Relaxed surfaces of Ca2ZnAs2 (Pm)

Miller indices refer to the conventional cell with roughly a = 21.0 Å, b = 4.2 Å, c = 11.8 Å, beta = 90.1°. A slab's termination, or an adsorbate's site, needn't be the most stable one. Unless it was free, the lattice is the bulk crystal's, which may come from another functional.

A (101) slab (36 As, 36 Ca and 18 Zn atoms), relaxed in r2SCAN with the first 36 atoms held:
90
Lattice="8.4586 0 0 0 24.0578 0 0 0 25.299" pbc="T T F"
Zn 0 0.91 10.895
Zn 4.229 0.91 10.895
Ca 2.115 8.22 11.189
Ca 6.344 8.22 11.189
Ca 2.115 16.282 11.201
Ca 6.344 16.282 11.201
Zn 0 20.446 11.302
Zn 4.229 20.446 11.302
Ca 0 11.465 11.374
Ca 4.229 11.465 11.374
As 2.115 19.235 12.075
As 6.344 19.235 12.075
Ca 2.115 4.807 12.202
Ca 6.344 4.807 12.202
As 0 22.881 12.394
As 4.229 22.881 12.394
As 0 14.986 12.681
As 4.229 14.986 12.681
As 0 2.864 12.758
As 4.229 2.864 12.758
As 0 6.929 12.896
As 4.229 6.929 12.896
Ca 2.115 0.954 13.106
Ca 6.344 0.954 13.106
As 2.115 10.542 13.256
As 6.344 10.542 13.256
Ca 0 17.971 13.691
Ca 4.229 17.971 13.691
Zn 0 9.388 14.02
Zn 4.229 9.388 14.02
Ca 2.115 13.412 14.032
Ca 6.344 13.412 14.032
Ca 2.115 21.635 14.003
Ca 6.344 21.635 14.003
Zn 0 4.984 14.453
Zn 4.229 4.984 14.453
Ca 2.139 8.092 7.748
Ca 2.116 15.222 7.669
Ca 6.343 15.263 7.663
Ca 0.001 23.795 7.948
Ca 0.018 11.617 7.964
Ca 4.206 11.619 7.972
As 4.231 20.921 8.833
As 0 21.055 8.783
As 0.004 16.641 8.859
As 4.226 16.625 8.868
Ca 2.119 19.036 9.012
Ca 6.341 19.037 9.011
As 2.114 5.543 9.166
Ca 4.245 3.366 9.336
As 6.328 5.416 9.294
As 0.013 9.152 9.275
As 4.23 9.159 9.292
As 2.064 1.224 9.429
As 6.395 1.202 9.421
Zn 8.357 6.697 9.443
As 6.348 12.979 9.411
Ca 8.443 3.434 9.478
As 2.108 12.98 9.479
Zn 4.304 6.688 9.56
Zn 4.231 14.398 10.163
Zn 8.455 14.402 10.167
Ca 2.207 22.417 10.269
Ca 6.253 22.416 10.269
Ca 2.03 7.441 15.04
Ca 6.433 7.43 15.045
As 2.118 16.826 15.609
Ca 4.228 2.208 15.848
Zn 0.106 15.489 15.779
Zn 4.124 15.478 15.772
As 6.34 16.758 15.838
Ca 0 2.247 15.92
As 2.164 4.589 15.866
As 6.292 4.587 15.873
As 4.233 20.417 15.862
As 8.454 20.408 15.867
As 2.109 0.107 15.981
As 6.349 0.112 15.98
Zn 2.116 19.199 16.118
Zn 4.231 22.894 16.132
Zn 8.456 22.886 16.117
Zn 6.342 19.192 16.162
Ca 6.351 10.853 16.349
As 4.252 13.088 16.297
As 8.438 13.107 16.29
As 4.224 8.778 16.494
As 0.008 8.913 16.453
Ca 2.103 10.911 16.454
Ca 4.226 6.021 17.392
Ca 6.347 14.468 17.63

A (101) slab (18 As, 18 Ca and 9 Zn atoms), relaxed in r2SCAN with the first 18 atoms held:
45
Lattice="4.2293 0 0 0 24.0578 0 0 0 25.145" pbc="T T F"
Zn 0 6.812 10.741
Ca 2.115 14.122 11.035
Ca 2.115 22.184 11.047
Zn 0 2.291 11.148
Ca 0 17.367 11.22
As 2.115 1.08 11.921
Ca 2.115 10.709 12.048
As 0 4.726 12.24
As 0 20.888 12.527
As 0 8.767 12.604
As 0 12.831 12.742
Ca 2.115 6.856 12.952
As 2.115 16.444 13.102
Ca 0 23.873 13.537
Ca 2.115 3.48 13.849
Zn 0 15.29 13.866
Ca 2.115 19.315 13.878
Zn 0 10.887 14.299
Ca 2.115 21.134 7.507
Ca 0 17.444 7.81
As 0 2.767 8.701
As 0 22.521 8.751
Ca 2.115 0.878 8.89
Zn 0 12.775 9.007
Ca 0 9.402 9.165
As 2.115 11.535 9.189
As 0 15.188 9.323
As 2.115 18.89 9.335
As 2.115 7.321 9.54
Ca 2.115 4.419 9.884
Zn 0 20.277 9.88
Ca 2.115 13.38 14.744
Zn 0 21.354 15.197
Ca 0 8.082 15.683
As 2.115 22.654 15.67
As 0 2.241 15.787
As 2.115 6.016 15.884
As 2.115 10.58 15.94
Zn 2.115 1.067 15.986
Zn 0 4.737 15.979
Ca 2.115 16.689 16.201
As 0 19.014 16.275
As 0 14.712 16.38
Ca 0 12.026 17.288
Ca 2.115 20.484 17.427

A (001) slab (36 As, 36 Ca and 18 Zn atoms), relaxed in r2SCAN with the first 32 atoms held:
90
Lattice="8.4586 0 0 0 20.8622 0 0 0 26.8704" pbc="T T F"
Ca 2.115 12.344 11.492
Ca 6.344 12.344 11.492
As 0 17.677 11.756
As 4.229 17.677 11.756
Ca 0 0.068 12.111
Ca 4.229 0.068 12.111
As 0 10.486 12.142
As 4.229 10.486 12.142
As 0 3.186 12.406
As 4.229 3.186 12.406
Ca 2.115 8.452 12.542
Ca 6.344 8.452 12.542
Ca 2.115 4.997 13.375
Ca 6.344 4.997 13.375
Zn 0 15.918 13.631
Zn 4.229 15.918 13.631
As 2.115 14.483 13.708
As 6.344 14.483 13.708
Ca 2.115 18.167 13.721
Ca 6.344 18.167 13.721
As 0 7.049 14.254
As 4.229 7.049 14.254
As 2.115 0.125 14.432
As 6.344 0.125 14.432
Ca 0 12.587 14.491
Ca 4.229 12.587 14.491
Zn 0 9.472 14.59
Zn 4.229 9.472 14.59
Ca 0 2.28 15.206
Ca 4.229 2.28 15.206
Zn 0 20.053 15.504
Zn 4.229 20.053 15.504
Ca 2.115 5.042 7.7
As 2.115 16.715 7.749
As 6.344 16.711 7.754
Ca 2.115 13.449 7.962
Ca 6.344 13.453 7.967
As 4.279 3.499 8.357
As 8.409 3.499 8.357
As 2.115 10.518 8.399
As 6.344 10.532 8.415
Zn 0.002 15.754 8.383
Zn 4.227 15.754 8.383
Zn 0.02 1.173 8.924
Zn 4.209 1.173 8.924
Ca 4.24 18.755 8.967
Ca 8.448 18.755 8.967
Zn 0.008 11.4 9.309
Zn 4.221 11.4 9.309
Ca 4.295 8.426 9.481
Ca 8.393 8.426 9.481
As 2.115 20.777 9.698
As 6.344 20.811 9.678
As 0.001 13.829 9.92
As 4.228 13.829 9.92
Ca 6.344 2.944 10.308
As 2.115 6.508 10.274
Ca 2.115 2.864 10.412
Zn 4.253 5.072 10.375
Zn 8.435 5.072 10.375
As 6.344 6.469 10.456
Ca 2.115 15.888 10.874
Ca 6.344 15.885 10.878
As 2.115 10.41 15.722
As 6.344 10.438 15.702
As 4.23 17.488 15.923
As 8.458 17.488 15.923
Ca 6.344 7.503 16.233
Ca 2.115 7.458 16.339
As 2.115 4.11 16.363
Ca 2.115 15.454 16.484
Ca 6.344 15.458 16.484
As 6.344 4.134 16.718
Zn 0.051 5.407 16.828
Zn 4.178 5.407 16.828
Zn 2.115 12.46 16.994
Zn 6.344 12.471 16.999
Ca 2.115 19.151 17.388
Ca 6.344 19.162 17.377
As 0.002 13.447 17.63
As 4.227 13.447 17.63
Ca 4.238 10.186 17.817
Ca 8.45 10.186 17.817
As 0.026 0.161 17.926
As 4.203 0.161 17.926
Ca 2.115 1.995 18.323
Ca 6.344 1.829 18.424
As 0.025 7.392 18.363
As 4.204 7.392 18.363
Ca 6.344 5.933 19.235

A (100) slab (36 As, 36 Ca and 18 Zn atoms), relaxed in r2SCAN with the first 52 atoms held:
90
Lattice="8.4586 0 0 0 11.8506 0 0 0 35.8818" pbc="T T F"
As 2.115 4.194 11.898
As 6.344 4.194 11.898
As 0 8.005 12.567
As 4.229 8.005 12.567
As 0 0.199 12.775
As 4.229 0.199 12.775
Ca 2.115 10.061 13.165
Ca 6.344 10.061 13.165
Ca 0 2.993 13.699
Ca 4.229 2.993 13.699
Ca 2.115 6.346 14.061
Ca 6.344 6.346 14.061
Zn 0 8.386 15.028
Zn 4.229 8.386 15.028
As 2.115 2.206 15.849
As 6.344 2.206 15.849
Ca 0 11.735 15.891
Ca 4.229 11.735 15.891
As 0 5.86 16.022
As 4.229 5.86 16.022
As 2.115 9.44 16.042
As 6.344 9.44 16.042
Zn 0 3.271 16.789
Zn 4.229 3.271 16.789
Ca 2.115 5.211 17.853
Ca 6.344 5.211 17.853
Ca 0 8.548 18.065
Ca 4.229 8.548 18.065
Ca 2.115 1.477 18.664
Ca 6.344 1.477 18.664
As 0 11.359 19.142
As 4.229 11.359 19.142
As 0 3.533 19.345
As 4.229 3.533 19.345
As 2.115 7.29 20.103
As 6.344 7.29 20.103
Zn 0 1.373 20.913
Zn 4.229 1.373 20.913
Ca 2.115 10.455 20.935
Ca 6.344 10.455 20.935
Ca 2.115 4.307 21.227
Ca 6.344 4.307 21.227
Zn 0 7.75 21.228
Zn 4.229 7.75 21.228
As 2.115 1.44 22.348
As 6.344 1.44 22.348
As 0 9.516 23.009
As 4.229 9.516 23.009
As 0 5.292 23.368
As 4.229 5.292 23.368
Ca 2.115 7.541 23.502
Ca 6.344 7.541 23.502
Ca 2.115 0.616 7.812
Ca 6.344 4.069 8.238
Ca 4.281 8.789 8.231
Ca 8.407 8.789 8.231
Ca 2.115 4.223 8.281
As 0.05 2.16 8.831
As 4.179 2.16 8.831
As 4.255 6.095 8.757
As 8.433 6.095 8.757
As 2.115 10.111 9.568
As 6.344 10.07 9.645
Zn 4.232 4.136 10.5
Zn 8.456 4.136 10.5
Ca 6.344 1.176 10.694
Ca 2.115 6.979 10.654
Ca 6.344 6.973 10.662
Ca 2.115 1.339 11.012
Zn 4.249 10.244 11.027
Zn 8.439 10.244 11.027
Ca 0.004 2.281 24.085
Ca 4.225 2.281 24.085
Ca 6.344 11.104 24.327
Zn 2.115 4.61 24.509
Zn 6.344 4.574 24.493
Ca 2.115 11.09 24.472
Zn 0.048 9.103 25.641
Zn 4.181 9.103 25.641
As 4.257 11.838 26.225
As 8.431 11.838 26.225
As 2.115 7.957 26.412
Ca 0.015 5.897 26.542
Ca 4.214 5.897 26.542
As 6.344 8.11 26.509
As 2.115 3.589 26.721
As 6.344 3.604 26.732
Zn 0.012 2.255 27.022
Zn 4.218 2.255 27.022
Ca 6.344 10.755 27.738

A (10-1) slab (18 As, 18 Ca and 9 Zn atoms), relaxed in r2SCAN with the first 17 atoms held:
45
Lattice="4.2293 0 0 0 23.9282 0 0 0 25.2078" pbc="T T F"
Zn 0 6.929 10.637
Ca 2.115 4.351 11.152
Zn 0 20.503 11.661
As 2.115 7.184 12.046
Ca 0 9.684 12.093
As 2.115 19.103 12.084
As 0 15.46 12.239
As 2.115 11.719 12.352
As 0 22.836 12.534
Ca 2.115 1.036 12.769
As 0 3.148 12.784
Zn 0 13.003 12.996
Ca 0 5.832 14.043
Ca 2.115 21.308 14.034
Zn 2.115 8.389 14.075
Ca 2.115 14.913 14.189
Ca 0 18.111 14.158
Ca 2.115 19.543 7.884
Zn 0 15.381 8.132
Ca 0 0.102 8.169
As 2.115 16.727 8.373
Ca 2.115 6.997 8.458
As 0 13.066 8.629
As 0 21.185 8.781
Ca 2.115 11.004 9.005
As 0 4.972 9.129
As 0 8.935 9.128
As 2.115 1.307 9.577
Zn 0 2.583 10.156
Ca 0 17.593 10.389
Ca 2.115 14.303 10.456
Ca 2.115 22.294 10.515
Zn 0 23.165 15.168
As 0 8.886 15.349
Ca 2.115 11.446 15.296
As 0 13.338 15.629
Ca 0 2.509 15.672
As 2.115 0.441 15.845
As 0 20.755 15.995
As 2.115 17.073 16.135
As 2.115 4.777 16.174
Zn 0 15.783 16.281
Ca 2.115 7.596 17.111
Zn 0 5.535 17.349
Ca 2.115 21.9 17.373
